Relaxed surfaces of Zr8O3N2 (C2/m)

Miller indices refer to the conventional cell with roughly a = 10.6 Å, b = 6.5 Å, c = 5.7 Å, beta = 90.3°. A slab's termination, or an adsorbate's site, needn't be the most stable one. Unless it was free, the lattice is the bulk crystal's, which may come from another functional.

A (100) slab (8 N, 12 O and 32 Zr atoms), relaxed in RPBE:
52
Lattice="5.7125 0 0 0 13.0795 0 0 0 25.6109" pbc="T T F"
O 0.001 6.54 7.648
O 2.806 1.663 7.899
O 2.806 11.416 7.899
Zr 3.816 0 8.764
Zr 0.802 4.992 8.789
Zr 0.802 8.088 8.789
Zr 0.997 1.626 8.943
Zr 3.845 3.21 8.887
Zr 3.849 6.54 8.87
Zr 3.845 9.869 8.887
Zr 0.997 11.454 8.943
N 0.033 3.287 10.094
N 0.033 9.793 10.094
N 0.001 0 10.186
N 0.009 6.54 10.263
Zr 1.93 0 11.445
Zr 4.831 1.636 11.408
Zr 1.862 3.284 11.405
Zr 4.835 4.896 11.441
Zr 1.929 6.54 11.417
Zr 4.835 8.183 11.441
Zr 1.862 9.796 11.405
Zr 4.831 11.443 11.408
O 2.886 1.677 12.805
O 0.03 3.262 12.805
O 2.886 4.877 12.805
O 2.886 8.203 12.805
O 0.03 9.817 12.805
O 2.886 11.403 12.805
Zr 3.842 0 14.165
Zr 0.941 1.636 14.203
Zr 3.91 3.284 14.206
Zr 0.937 4.896 14.17
Zr 3.843 6.54 14.194
Zr 0.937 8.183 14.17
Zr 3.91 9.796 14.206
Zr 0.941 11.443 14.203
N 0.05 6.54 15.348
N 0.058 0 15.425
N 0.027 3.287 15.517
N 0.027 9.793 15.517
Zr 4.775 1.626 16.668
Zr 1.927 3.21 16.724
Zr 1.923 6.54 16.741
Zr 1.927 9.869 16.724
Zr 4.775 11.454 16.668
Zr 1.956 0 16.847
Zr 4.971 4.992 16.822
Zr 4.971 8.088 16.822
O 2.966 1.663 17.712
O 2.966 11.416 17.712
O 0.059 6.54 17.963

A (100) slab with CO added as an adsorbate (1 C, 16 N, 25 O and 64 Zr atoms), relaxed in RPBE with the first 58 atoms held:
106
Lattice="11.425 0 0 0 13.0795 0 0 0 25.6109" pbc="T T F"
O 0.001 6.54 6.398
O 5.713 6.54 6.398
O 2.806 1.663 6.649
O 8.519 1.663 6.649
O 2.806 11.416 6.649
O 8.519 11.416 6.649
Zr 3.816 0 7.514
Zr 9.528 0 7.514
Zr 0.802 4.992 7.539
Zr 6.514 4.992 7.539
Zr 0.802 8.088 7.539
Zr 6.514 8.088 7.539
Zr 3.845 3.21 7.637
Zr 9.557 3.21 7.637
Zr 3.849 6.54 7.62
Zr 9.561 6.54 7.62
Zr 3.845 9.869 7.637
Zr 9.557 9.869 7.637
Zr 0.997 1.626 7.693
Zr 6.71 1.626 7.693
Zr 0.997 11.454 7.693
Zr 6.71 11.454 7.693
N 0.033 3.287 8.844
N 5.745 3.287 8.844
N 0.033 9.793 8.844
N 5.745 9.793 8.844
N 0.001 0 8.936
N 5.714 0 8.936
N 0.009 6.54 9.013
N 5.722 6.54 9.013
Zr 1.93 0 10.195
Zr 7.643 0 10.195
Zr 4.831 1.636 10.158
Zr 10.544 1.636 10.158
Zr 1.862 3.284 10.155
Zr 7.575 3.284 10.155
Zr 4.835 4.896 10.191
Zr 10.548 4.896 10.191
Zr 1.929 6.54 10.167
Zr 7.641 6.54 10.167
Zr 4.835 8.183 10.191
Zr 10.548 8.183 10.191
Zr 1.862 9.796 10.155
Zr 7.575 9.796 10.155
Zr 4.831 11.443 10.158
Zr 10.544 11.443 10.158
O 2.886 1.677 11.555
O 8.599 1.677 11.555
O 0.03 3.262 11.555
O 5.742 3.262 11.555
O 2.886 4.877 11.555
O 8.599 4.877 11.555
O 2.886 8.203 11.555
O 8.599 8.203 11.555
O 0.03 9.817 11.555
O 5.742 9.817 11.555
O 2.886 11.403 11.555
O 8.599 11.403 11.555
Zr 3.832 0.004 12.908
Zr 0.939 1.63 12.942
Zr 6.642 1.649 12.949
Zr 9.617 3.267 12.942
Zr 0.925 4.869 12.91
Zr 6.665 4.916 12.938
Zr 3.862 6.547 12.927
Zr 9.588 6.536 12.858
Zr 0.928 8.174 12.908
Zr 3.924 9.805 12.948
Zr 0.932 11.444 12.948
Zr 6.656 11.453 12.945
Zr 9.556 13.071 12.912
Zr 3.904 3.305 12.959
Zr 6.663 8.186 12.964
Zr 9.622 9.779 12.989
N 5.782 6.554 14.12
N 0.054 0.012 14.168
N 5.767 0.016 14.164
N 0.026 6.548 14.192
N 0.033 3.26 14.254
N 5.732 3.306 14.259
N 0.05 9.77 14.301
N 5.723 9.785 14.289
Zr 4.768 1.639 15.428
Zr 10.499 1.639 15.414
Zr 1.999 6.41 15.372
Zr 4.794 11.484 15.406
Zr 10.505 11.466 15.406
Zr 1.906 3.177 15.523
Zr 7.626 3.179 15.468
Zr 10.589 4.97 15.481
Zr 4.802 8.087 15.547
Zr 1.944 9.934 15.52
Zr 7.589 9.927 15.501
Zr 1.932 0.008 15.6
Zr 7.667 0.007 15.575
Zr 5.001 4.968 15.589
Zr 7.616 6.593 15.698
Zr 10.843 8.07 15.7
O 2.986 1.654 16.492
O 8.677 1.676 16.462
O 9.522 6.533 16.507
O 8.692 11.419 16.464
O 3.023 11.479 16.487
O 5.724 6.529 16.735
C 1.316 8.101 16.659
O 2.717 8.077 16.779

A (100) slab (16 N, 24 O and 64 Zr atoms), relaxed in RPBE with the first 58 atoms held:
104
Lattice="11.425 0 0 0 13.0795 0 0 0 25.6109" pbc="T T F"
O 0.001 6.54 6.398
O 5.713 6.54 6.398
O 2.806 1.663 6.649
O 8.519 1.663 6.649
O 2.806 11.416 6.649
O 8.519 11.416 6.649
Zr 3.816 0 7.514
Zr 9.528 0 7.514
Zr 0.802 4.992 7.539
Zr 6.514 4.992 7.539
Zr 0.802 8.088 7.539
Zr 6.514 8.088 7.539
Zr 3.845 3.21 7.637
Zr 9.557 3.21 7.637
Zr 3.849 6.54 7.62
Zr 9.561 6.54 7.62
Zr 3.845 9.869 7.637
Zr 9.557 9.869 7.637
Zr 0.997 1.626 7.693
Zr 6.71 1.626 7.693
Zr 0.997 11.454 7.693
Zr 6.71 11.454 7.693
N 0.033 3.287 8.844
N 5.745 3.287 8.844
N 0.033 9.793 8.844
N 5.745 9.793 8.844
N 0.001 0 8.936
N 5.714 0 8.936
N 0.009 6.54 9.013
N 5.722 6.54 9.013
Zr 1.93 0 10.195
Zr 7.643 0 10.195
Zr 4.831 1.636 10.158
Zr 10.544 1.636 10.158
Zr 1.862 3.284 10.155
Zr 7.575 3.284 10.155
Zr 4.835 4.896 10.191
Zr 10.548 4.896 10.191
Zr 1.929 6.54 10.167
Zr 7.641 6.54 10.167
Zr 4.835 8.183 10.191
Zr 10.548 8.183 10.191
Zr 1.862 9.796 10.155
Zr 7.575 9.796 10.155
Zr 4.831 11.443 10.158
Zr 10.544 11.443 10.158
O 2.886 1.677 11.555
O 8.599 1.677 11.555
O 0.03 3.262 11.555
O 5.742 3.262 11.555
O 2.886 4.877 11.555
O 8.599 4.877 11.555
O 2.886 8.203 11.555
O 8.599 8.203 11.555
O 0.03 9.817 11.555
O 5.742 9.817 11.555
O 2.886 11.403 11.555
O 8.599 11.403 11.555
Zr 9.58 6.54 12.847
Zr 3.84 0 12.914
Zr 9.561 0.001 12.922
Zr 0.924 4.888 12.926
Zr 6.668 4.905 12.936
Zr 3.845 6.54 12.943
Zr 0.924 8.193 12.926
Zr 6.668 8.174 12.937
Zr 0.945 1.637 12.954
Zr 6.642 1.639 12.952
Zr 3.91 3.292 12.961
Zr 9.623 3.271 12.952
Zr 3.91 9.789 12.96
Zr 9.623 9.809 12.952
Zr 0.945 11.444 12.954
Zr 6.643 11.441 12.951
N 5.791 6.539 14.109
N 0.061 0 14.184
N 5.761 0 14.178
N 0.018 6.539 14.162
N 0.042 3.28 14.274
N 5.732 3.298 14.263
N 0.045 9.802 14.273
N 5.731 9.782 14.262
Zr 4.771 1.633 15.427
Zr 10.51 1.639 15.418
Zr 1.99 6.538 15.37
Zr 4.772 11.449 15.426
Zr 10.51 11.437 15.418
Zr 1.923 3.215 15.524
Zr 7.623 3.168 15.471
Zr 10.611 5 15.51
Zr 10.612 8.078 15.508
Zr 1.928 9.867 15.524
Zr 7.622 9.912 15.471
Zr 1.95 0.001 15.604
Zr 7.666 0 15.576
Zr 4.981 4.985 15.573
Zr 4.98 8.097 15.573
Zr 7.663 6.54 15.683
O 2.969 1.654 16.482
O 8.689 1.666 16.46
O 2.97 11.424 16.482
O 8.688 11.417 16.459
O 9.548 6.54 16.555
O 5.765 6.543 16.74

A (100) slab with Zr16O9 beyond the crystal's formula (2 N, 12 O and 24 Zr atoms), relaxed in r2SCAN:
38
Lattice="5.6631 0 0 0 6.4897 0 0 0 30.763" pbc="T T F"
O 0.137 0 7.864
O 2.854 1.665 7.879
O 2.854 4.825 7.879
Zr 3.865 0 8.523
Zr 1.032 1.57 8.916
Zr 3.735 3.245 8.898
Zr 1.032 4.919 8.916
Zr 2.008 0 11.387
Zr 4.76 1.622 11.409
Zr 1.94 3.245 11.423
Zr 4.76 4.868 11.409
O 0.108 3.245 12.687
O 2.81 1.64 12.783
O 2.81 4.85 12.783
Zr 3.862 0 14.071
Zr 0.958 1.636 14.13
Zr 3.892 3.245 14.079
Zr 0.958 4.853 14.13
N 0.051 0 15.314
N 0.036 3.245 15.449
Zr 4.793 1.609 16.633
Zr 4.793 4.881 16.633
Zr 1.859 0 16.684
Zr 1.889 3.245 16.692
O 2.941 1.605 17.98
O 2.941 4.885 17.98
O 5.643 0 18.076
Zr 3.811 0 19.34
Zr 0.991 1.623 19.354
Zr 3.743 3.245 19.376
Zr 0.991 4.866 19.354
Zr 4.719 1.675 21.847
Zr 4.719 4.815 21.847
Zr 2.016 0 21.865
Zr 1.886 3.245 22.24
O 2.897 1.58 22.884
O 5.614 3.245 22.899
O 2.897 4.91 22.884

A (100) slab with Zr24O15 beyond the crystal's formula (6 N, 24 O and 48 Zr atoms), relaxed in r2SCAN:
78
Lattice="5.6631 0 0 0 12.9794 0 0 0 30.763" pbc="T T F"
O 0.13 0.001 7.688
O 2.939 1.65 7.905
O 2.858 4.822 7.886
O 0.15 6.49 7.862
O 2.858 8.158 7.885
O 2.939 11.331 7.904
Zr 3.88 6.491 8.528
Zr 3.912 0.001 8.696
Zr 1.068 1.493 8.849
Zr 1.068 11.489 8.849
Zr 3.759 3.267 8.898
Zr 1.033 4.92 8.919
Zr 1.033 8.061 8.918
Zr 3.759 9.715 8.895
N 0.018 0.001 10.245
Zr 1.954 0.001 11.432
Zr 4.802 1.59 11.44
Zr 1.929 3.244 11.411
Zr 4.756 4.884 11.409
Zr 2 6.489 11.392
Zr 4.759 8.094 11.408
Zr 1.932 9.737 11.41
Zr 4.804 11.39 11.438
O 0.074 3.269 12.694
O 0.08 9.709 12.691
O 2.837 1.647 12.778
O 2.808 4.836 12.778
O 2.813 8.142 12.775
O 2.842 11.335 12.776
Zr 3.856 0 14.086
Zr 0.956 1.635 14.114
Zr 3.884 3.248 14.094
Zr 0.944 4.854 14.128
Zr 3.851 6.49 14.075
Zr 0.953 8.128 14.126
Zr 3.892 9.732 14.087
Zr 0.963 11.342 14.111
N 0.061 -0.001 15.312
N 0.045 6.49 15.314
N 0.042 9.734 15.449
N 0.027 3.245 15.451
Zr 4.795 1.609 16.649
Zr 4.798 8.096 16.637
Zr 4.807 11.37 16.635
Zr 1.895 3.245 16.677
Zr 4.788 4.882 16.652
Zr 1.859 6.493 16.676
Zr 1.9 9.735 16.688
Zr 1.867 12.976 16.669
O 2.914 1.598 17.985
O 2.909 4.889 17.987
O 2.938 8.083 17.988
O 2.944 11.388 17.985
O 0.008 6.515 18.072
O 0.013 12.955 18.069
Zr 0.949 1.655 19.323
Zr 3.797 3.243 19.331
Zr 0.947 4.834 19.325
Zr 3.822 0.001 19.352
Zr 3.819 6.487 19.353
Zr 0.992 8.13 19.355
Zr 3.751 9.735 19.371
Zr 0.995 11.34 19.354
N 0.07 3.244 20.518
Zr 4.718 8.163 21.845
Zr 4.718 11.304 21.844
Zr 4.683 1.752 21.914
Zr 4.683 4.735 21.914
Zr 1.992 6.51 21.868
Zr 1.992 12.957 21.865
Zr 1.839 3.244 22.067
Zr 1.871 9.734 22.235
O 2.812 1.594 22.858
O 2.812 4.893 22.859
O 2.893 8.066 22.878
O 5.601 9.734 22.901
O 2.893 11.402 22.877
O 5.621 3.244 23.075

A (100) slab with Zr32O16 beyond the crystal's formula (4 N, 22 O and 48 Zr atoms), relaxed in r2SCAN:
74
Lattice="5.6631 0 0 0 12.9794 0 0 0 30.763" pbc="T T F"
O 0.14 0.025 7.855
O 2.899 1.706 7.888
O 0.093 6.438 7.923
O 2.881 8.1 7.904
O 2.864 11.325 7.86
Zr 3.879 0.003 8.541
Zr 3.904 6.553 8.81
Zr 1.061 1.593 8.881
Zr 1.052 8.034 8.854
Zr 3.752 9.744 8.87
Zr 1.04 11.418 8.897
Zr 3.782 3.225 8.99
Zr 0.953 4.866 8.977
Zr 2.006 0.002 11.379
Zr 4.757 1.638 11.393
Zr 1.934 3.241 11.437
Zr 4.766 4.865 11.443
Zr 1.981 6.487 11.385
Zr 4.767 8.125 11.411
Zr 1.94 9.73 11.386
Zr 4.763 11.36 11.394
O 0.1 3.248 12.702
O 0.118 9.745 12.674
O 2.821 1.641 12.78
O 2.808 4.861 12.796
O 2.809 8.119 12.769
O 2.809 11.337 12.763
Zr 3.858 0 14.069
Zr 0.952 1.636 14.123
Zr 3.886 3.241 14.099
Zr 0.954 4.855 14.146
Zr 3.847 6.493 14.099
Zr 0.951 8.12 14.118
Zr 3.892 9.738 14.07
Zr 0.956 11.342 14.114
N 0.054 0.001 15.303
N 0.051 6.496 15.325
N 0.037 9.728 15.438
N 0.034 3.244 15.46
Zr 4.799 1.609 16.64
Zr 4.795 4.882 16.649
Zr 4.8 8.105 16.645
Zr 4.797 11.369 16.617
Zr 1.865 0.003 16.664
Zr 1.893 3.245 16.694
Zr 1.859 6.487 16.693
Zr 1.904 9.731 16.664
O 2.93 1.604 17.983
O 2.943 4.888 18
O 2.942 8.105 17.994
O 2.944 11.364 17.967
O 5.633 6.479 18.089
O 5.651 12.977 18.061
Zr 3.817 0.004 19.326
Zr 0.985 11.359 19.32
Zr 0.995 1.607 19.37
Zr 3.745 3.242 19.384
Zr 0.988 4.865 19.369
Zr 3.811 6.495 19.378
Zr 0.984 8.099 19.352
Zr 3.77 9.738 19.378
Zr 1.969 0.02 21.773
Zr 4.798 11.358 21.786
Zr 4.69 1.652 21.882
Zr 4.711 4.806 21.866
Zr 1.999 6.48 21.893
Zr 4.699 8.191 21.909
Zr 1.847 9.671 21.953
Zr 1.872 3.242 22.222
O 5.658 9.786 22.84
O 2.852 1.539 22.875
O 5.611 3.219 22.908
O 2.887 4.899 22.903
O 2.87 8.124 22.859

A (100) slab with O beyond the crystal's formula (4 N, 7 O and 16 Zr atoms), relaxed in r2SCAN:
27
Lattice="5.6631 0 0 0 6.4897 0 0 0 25.5087" pbc="T T F"
O 2.784 1.633 7.87
O 2.784 4.857 7.87
Zr 3.79 0 8.678
Zr 3.789 3.245 8.717
Zr 1.001 1.592 8.943
Zr 1.001 4.897 8.943
N 0.016 3.245 10.046
N 0.001 0 10.155
Zr 1.929 0 11.438
Zr 4.802 1.623 11.368
Zr 1.863 3.245 11.4
Zr 4.802 4.867 11.368
O 2.861 1.668 12.754
O 0.029 3.245 12.754
O 2.861 4.821 12.754
Zr 3.792 0 14.071
Zr 0.92 1.623 14.141
Zr 3.858 3.245 14.109
Zr 0.92 4.867 14.141
N 0.058 0 15.354
N 0.043 3.245 15.462
Zr 4.721 1.592 16.566
Zr 4.721 4.897 16.566
Zr 1.932 0 16.831
Zr 1.933 3.245 16.792
O 2.937 1.633 17.638
O 2.937 4.857 17.638

A (100) slab with Zr8O4 beyond the crystal's formula (4 N, 10 O and 24 Zr atoms), relaxed in r2SCAN:
38
Lattice="5.6631 0 0 0 6.4897 0 0 0 30.763" pbc="T T F"
O 2.849 1.629 7.907
O 2.849 4.861 7.907
Zr 3.835 0 8.758
Zr 3.8 3.245 8.758
Zr 1.061 1.546 8.949
Zr 1.061 4.944 8.949
N 0.014 0 10.181
Zr 4.801 1.585 11.434
Zr 1.94 3.245 11.384
Zr 4.801 4.905 11.434
Zr 1.935 0 11.455
O 0.073 3.245 12.695
O 2.836 1.654 12.775
O 2.836 4.836 12.775
Zr 3.853 0 14.082
Zr 0.951 1.637 14.112
Zr 3.887 3.245 14.095
Zr 0.951 4.853 14.112
N 0.057 0 15.31
N 0.031 3.245 15.453
Zr 1.864 0 16.668
Zr 4.8 1.608 16.651
Zr 1.898 3.245 16.681
Zr 4.8 4.882 16.651
O 2.915 1.591 17.988
O 2.915 4.899 17.988
O 0.015 0 18.068
Zr 0.95 1.66 19.329
Zr 3.816 3.245 19.308
Zr 0.95 4.829 19.329
Zr 3.811 0 19.379
N 0.074 3.245 20.582
Zr 4.69 1.699 21.814
Zr 4.69 4.791 21.814
Zr 1.951 0 22.005
Zr 1.916 3.245 22.005
O 2.902 1.616 22.856
O 2.902 4.874 22.856

A (100) slab with O4 beyond the crystal's formula (8 N, 16 O and 32 Zr atoms), relaxed in r2SCAN:
56
Lattice="8.6132 0 0 1.1663 8.5339 0 0 0 25.5087" pbc="T T F"
O 4.954 4.193 7.682
O 5.516 1.074 7.873
O 7.969 3.214 7.873
O 1.776 5.349 7.88
O 4.239 7.498 7.88
Zr 3.74 5.584 8.592
Zr 7.398 1.393 8.72
Zr 1.194 3.544 8.771
Zr 6.107 7.83 8.771
Zr 1.874 0.291 8.948
Zr 4.37 2.499 8.861
Zr 6.712 4.543 8.861
Zr 9.237 6.717 8.948
N 2.465 2.102 10.045
N 7.363 6.377 10.045
N 4.879 4.279 10.23
N 1.186 8.511 10.17
Zr 3.681 0.742 11.402
Zr 0.655 1.711 11.377
Zr 6.148 2.825 11.392
Zr 3.078 3.847 11.365
Zr 8.545 4.987 11.402
Zr 5.551 6.006 11.365
Zr 7.996 8.117 11.377
Zr 2.435 7.08 11.472
O 5.535 1.033 12.754
O 2.464 2.111 12.754
O 8.007 3.19 12.754
O 1.774 5.267 12.754
O 7.354 6.378 12.754
O 4.321 7.49 12.754
Zr 3.66 5.676 14.037
Zr 1.851 0.376 14.144
Zr 7.394 1.397 14.117
Zr 4.273 2.512 14.132
Zr 1.247 3.48 14.106
Zr 6.712 4.64 14.132
Zr 9.157 6.751 14.144
Zr 6.162 7.77 14.106
N 4.909 4.245 15.338
N 1.216 8.477 15.279
N 2.464 2.121 15.464
N 7.344 6.38 15.464
Zr 0.559 1.724 16.647
Zr 3.055 3.932 16.56
Zr 5.47 6.04 16.56
Zr 7.996 8.214 16.647
Zr 3.734 0.679 16.738
Zr 8.601 4.926 16.738
Zr 6.144 2.83 16.788
Zr 2.354 7.172 16.916
O 5.573 1.009 17.635
O 8.025 3.149 17.635
O 1.855 5.258 17.628
O 4.318 7.407 17.628
O 8.587 0.03 17.826

A (100) slab with Zr8O7 beyond the crystal's formula (6 N, 16 O and 32 Zr atoms), relaxed in r2SCAN:
54
Lattice="5.6631 0 0 0 12.9794 0 0 0 25.5087" pbc="T T F"
O 0.155 0.114 7.718
O 2.988 1.664 7.909
O 2.785 4.875 7.906
O 2.793 8.122 7.904
O 2.908 11.345 7.873
Zr 3.928 12.939 8.702
Zr 3.794 3.329 8.788
Zr 3.792 6.512 8.752
Zr 3.775 9.71 8.807
Zr 1.059 11.512 8.837
Zr 1.107 1.567 8.888
Zr 1.015 8.04 8.947
Zr 0.991 4.894 8.96
N 0.024 3.207 10.038
N 5.663 0.067 10.246
N 5.66 6.446 10.183
Zr 1.909 -0.001 11.423
Zr 4.794 1.649 11.425
Zr 1.853 3.24 11.426
Zr 4.771 4.86 11.403
Zr 1.915 6.496 11.449
Zr 4.79 8.051 11.423
Zr 1.906 9.728 11.359
Zr 4.783 11.382 11.37
O 2.85 8.159 12.745
O 0.02 9.741 12.676
O 2.85 11.315 12.731
O 2.871 1.665 12.778
O 0.039 3.239 12.833
O 2.872 4.82 12.764
Zr 3.813 0.001 14.086
Zr 0.939 1.597 14.139
Zr 3.815 3.251 14.149
Zr 0.932 4.929 14.085
Zr 3.807 6.483 14.059
Zr 0.951 8.12 14.106
Zr 3.869 9.739 14.083
Zr 0.928 11.33 14.084
N 0.061 6.533 15.326
N 0.059 12.912 15.263
N 0.035 9.772 15.47
Zr 4.731 8.085 16.549
Zr 4.707 4.94 16.562
Zr 4.615 11.412 16.621
Zr 4.663 1.467 16.672
Zr 1.946 3.269 16.702
Zr 1.928 9.651 16.721
Zr 1.794 0.04 16.807
Zr 1.93 6.468 16.757
O 2.814 1.634 17.636
O 2.929 4.857 17.605
O 2.936 8.104 17.602
O 2.733 11.316 17.6
O 5.567 12.865 17.79

A (100) slab with Zr16O7 beyond the crystal's formula (2 N, 10 O and 24 Zr atoms), relaxed in r2SCAN:
36
Lattice="5.6631 0 0 0 6.4897 0 0 0 30.763" pbc="T T F"
O 2.927 1.656 7.916
O 0.094 6.465 7.907
Zr 3.909 0.068 8.802
Zr 1.075 1.568 8.812
Zr 3.796 3.234 8.979
Zr 0.953 4.876 8.953
Zr 4.766 1.649 11.402
Zr 1.932 3.237 11.4
Zr 4.768 4.869 11.44
Zr 1.98 6.488 11.379
O 0.116 3.257 12.69
O 2.819 1.635 12.768
O 2.805 4.855 12.78
Zr 3.845 0.005 14.094
Zr 0.95 1.629 14.114
Zr 3.89 3.243 14.087
Zr 0.96 4.856 14.132
N 0.054 0.006 15.312
N 0.034 3.239 15.451
Zr 4.801 1.616 16.649
Zr 4.791 4.879 16.631
Zr 1.861 0.001 16.676
Zr 1.906 3.24 16.669
O 2.932 1.609 17.995
O 2.946 4.879 17.984
O 5.635 6.478 18.073
Zr 0.983 4.865 19.323
Zr 3.819 0.008 19.363
Zr 0.985 1.596 19.361
Zr 3.771 3.246 19.384
Zr 1.955 0.01 21.784
Zr 4.798 4.858 21.81
Zr 4.676 1.677 21.951
Zr 1.842 3.177 21.961
O 2.824 1.589 22.847
O 5.657 3.269 22.856

A (100) slab with Zr24O13 beyond the crystal's formula (6 N, 22 O and 48 Zr atoms), relaxed in r2SCAN:
76
Lattice="6.4897 0 0 0 11.3263 0 0 0 30.763" pbc="T T F"
O 0 5.537 7.85
O 1.614 2.815 7.854
O 4.876 2.815 7.854
O 1.671 8.535 7.883
O 4.818 8.535 7.883
Zr 0 7.499 8.484
Zr 0 1.908 8.7
Zr 3.245 1.94 8.746
Zr 1.621 4.689 8.855
Zr 4.869 4.689 8.855
Zr 3.245 7.52 8.888
Zr 1.623 10.274 8.989
Zr 4.867 10.274 8.989
N 3.245 5.607 10.072
Zr 1.631 0.894 11.386
Zr 4.859 0.894 11.386
Zr 0 3.64 11.375
Zr 3.245 3.771 11.36
Zr 1.677 6.568 11.416
Zr 4.813 6.568 11.416
Zr 0 9.312 11.393
Zr 3.245 9.377 11.425
O 3.245 11.217 12.674
O 1.672 2.845 12.755
O 4.817 2.845 12.755
O 3.245 5.499 12.755
O 1.606 8.524 12.79
O 4.884 8.524 12.79
Zr 0 1.795 14.054
Zr 3.245 1.776 14.083
Zr 1.63 4.698 14.121
Zr 4.86 4.698 14.121
Zr 3.245 7.424 14.075
Zr 0 7.463 14.097
Zr 1.639 10.373 14.137
Zr 4.851 10.373 14.137
N 0 5.609 15.314
N 0 11.275 15.321
N 3.245 5.63 15.449
N 3.245 11.29 15.442
Zr 1.606 0.865 16.626
Zr 4.884 0.865 16.626
Zr 1.615 6.54 16.642
Zr 4.875 6.54 16.642
Zr 0 3.815 16.688
Zr 3.245 3.776 16.666
Zr 3.245 9.443 16.71
Zr 0 9.463 16.68
O 1.639 2.714 17.973
O 4.85 2.714 17.973
O 0 5.74 18.008
O 1.573 8.393 18.008
O 4.917 8.393 18.008
O 0 0.021 18.089
Zr 0 1.862 19.338
Zr 1.568 4.67 19.347
Zr 4.921 4.67 19.347
Zr 3.245 1.927 19.37
Zr 0 7.467 19.403
Zr 3.245 7.598 19.388
Zr 1.614 10.345 19.377
Zr 4.876 10.345 19.377
N 0 5.631 20.691
Zr 1.622 0.964 21.774
Zr 4.868 0.964 21.774
Zr 0 3.718 21.875
Zr 1.624 6.55 21.908
Zr 4.866 6.55 21.908
Zr 0 9.298 22.017
Zr 3.245 9.33 22.063
Zr 3.245 3.739 22.279
O 1.573 2.703 22.88
O 4.916 2.703 22.88
O 3.245 5.702 22.913
O 1.631 8.424 22.909
O 4.858 8.424 22.909

A (100) slab with Zr32O14 beyond the crystal's formula (4 N, 20 O and 48 Zr atoms), relaxed in r2SCAN:
72
Lattice="8.6132 0 0 1.1663 8.5339 0 0 0 30.763" pbc="T T F"
O 7.982 3.147 7.919
O 4.936 4.136 7.879
O 1.77 5.336 7.88
O 4.307 7.495 7.896
Zr 3.695 5.629 8.578
Zr 7.443 1.416 8.884
Zr 1.185 3.58 8.858
Zr 6.733 4.517 8.869
Zr 9.251 6.726 8.941
Zr 6.097 7.769 8.931
Zr 1.928 0.268 8.956
Zr 4.316 2.472 8.97
Zr 3.721 0.669 11.422
Zr 0.645 1.753 11.417
Zr 6.205 2.772 11.397
Zr 3.079 3.87 11.39
Zr 8.608 4.954 11.378
Zr 5.53 6.036 11.383
Zr 2.483 7.018 11.391
Zr 7.972 8.14 11.437
O 2.529 2.05 12.687
O 7.411 6.313 12.684
O 5.517 1.082 12.785
O 7.974 3.226 12.765
O 1.778 5.334 12.768
O 4.25 7.486 12.775
Zr 1.858 0.354 14.124
Zr 7.425 1.37 14.102
Zr 4.286 2.469 14.129
Zr 1.282 3.471 14.083
Zr 6.746 4.627 14.115
Zr 3.702 5.621 14.077
Zr 9.179 6.74 14.127
Zr 6.166 7.736 14.087
N 4.929 4.226 15.314
N 1.206 8.495 15.314
N 2.463 2.108 15.449
N 7.353 6.373 15.449
Zr 0.647 1.707 16.648
Zr 3.106 3.865 16.634
Zr 5.535 5.98 16.639
Zr 7.993 8.128 16.636
Zr 3.69 0.713 16.686
Zr 6.11 2.863 16.68
Zr 8.581 4.964 16.662
Zr 2.393 7.132 16.676
O 5.615 1 17.995
O 8.032 3.108 17.998
O 1.875 5.253 17.978
O 4.309 7.382 17.988
O 8.595 0.021 18.079
O 4.864 4.284 18.076
Zr 6.748 4.581 19.346
Zr 3.671 5.665 19.342
Zr 9.2 6.728 19.326
Zr 1.863 0.298 19.38
Zr 7.397 1.38 19.385
Zr 4.313 2.464 19.373
Zr 1.187 3.563 19.366
Zr 6.076 7.85 19.372
Zr 3.077 3.863 21.793
Zr 5.465 6.066 21.807
Zr 2.461 7.099 21.832
Zr 7.92 8.142 21.822
Zr 0.659 1.817 21.894
Zr 6.207 2.754 21.905
Zr 8.563 4.919 21.879
Zr 3.697 0.705 22.185
O 8.024 3.187 22.844
O 5.622 0.998 22.883
O 2.457 2.199 22.884
O 4.252 7.374 22.867

A (100) slab with Zr24O13 beyond the crystal's formula (6 N, 22 O and 48 Zr atoms), relaxed in r2SCAN:
76
Lattice="5.6631 0 0 0 12.9794 0 0 0 30.763" pbc="T T F"
O 0.156 0 7.679
O 2.935 1.65 7.885
O 2.762 4.845 7.93
O 2.765 8.132 7.927
O 2.937 11.332 7.884
Zr 3.941 0.003 8.669
Zr 3.706 6.488 8.748
Zr 1.08 1.505 8.836
Zr 3.762 9.692 8.847
Zr 1.082 11.478 8.835
Zr 3.761 3.287 8.855
Zr 0.985 4.87 8.988
Zr 0.987 8.108 8.986
N 0.016 0.001 10.23
Zr 1.942 0.002 11.418
Zr 4.796 1.605 11.41
Zr 1.925 3.256 11.399
Zr 4.756 4.888 11.428
Zr 2.005 6.488 11.421
Zr 4.759 8.088 11.425
Zr 1.929 9.724 11.395
Zr 4.798 11.377 11.41
O 0.079 3.269 12.695
O 0.088 9.709 12.684
O 2.837 1.65 12.765
O 2.807 4.838 12.785
O 2.809 8.134 12.78
O 2.84 11.337 12.759
Zr 3.854 0.003 14.08
Zr 0.951 1.638 14.107
Zr 3.878 3.241 14.109
Zr 0.942 4.848 14.137
Zr 3.854 6.487 14.101
Zr 0.95 8.126 14.127
Zr 3.889 9.738 14.083
Zr 0.96 11.347 14.097
N 0.063 0.001 15.303
N 0.05 6.487 15.322
N 0.038 9.737 15.441
N 0.024 3.244 15.46
Zr 4.801 8.098 16.636
Zr 4.809 11.376 16.626
Zr 1.873 0.004 16.654
Zr 4.8 1.607 16.656
Zr 1.897 3.242 16.683
Zr 4.791 4.877 16.666
Zr 1.862 6.486 16.68
Zr 1.897 9.737 16.662
O 2.914 1.595 17.998
O 2.911 4.887 18.004
O 2.942 8.09 17.983
O 2.944 11.386 17.979
O 0 6.515 18.079
O 0.008 12.956 18.068
Zr 3.809 3.243 19.345
Zr 0.992 8.136 19.338
Zr 3.746 9.737 19.342
Zr 0.995 11.336 19.335
Zr 0.955 1.64 19.353
Zr 0.953 4.847 19.353
Zr 3.822 6.501 19.368
Zr 3.826 12.969 19.364
N 0.072 3.244 20.533
Zr 4.764 8.116 21.777
Zr 4.766 11.354 21.775
Zr 4.671 1.74 21.927
Zr 4.669 4.747 21.928
Zr 1.989 6.532 21.916
Zr 1.99 12.938 21.908
Zr 2.045 9.736 22.015
Zr 1.81 3.242 22.094
O 2.986 8.092 22.836
O 2.989 11.379 22.833
O 2.816 1.595 22.878
O 2.814 4.892 22.879
O 5.595 3.245 23.084
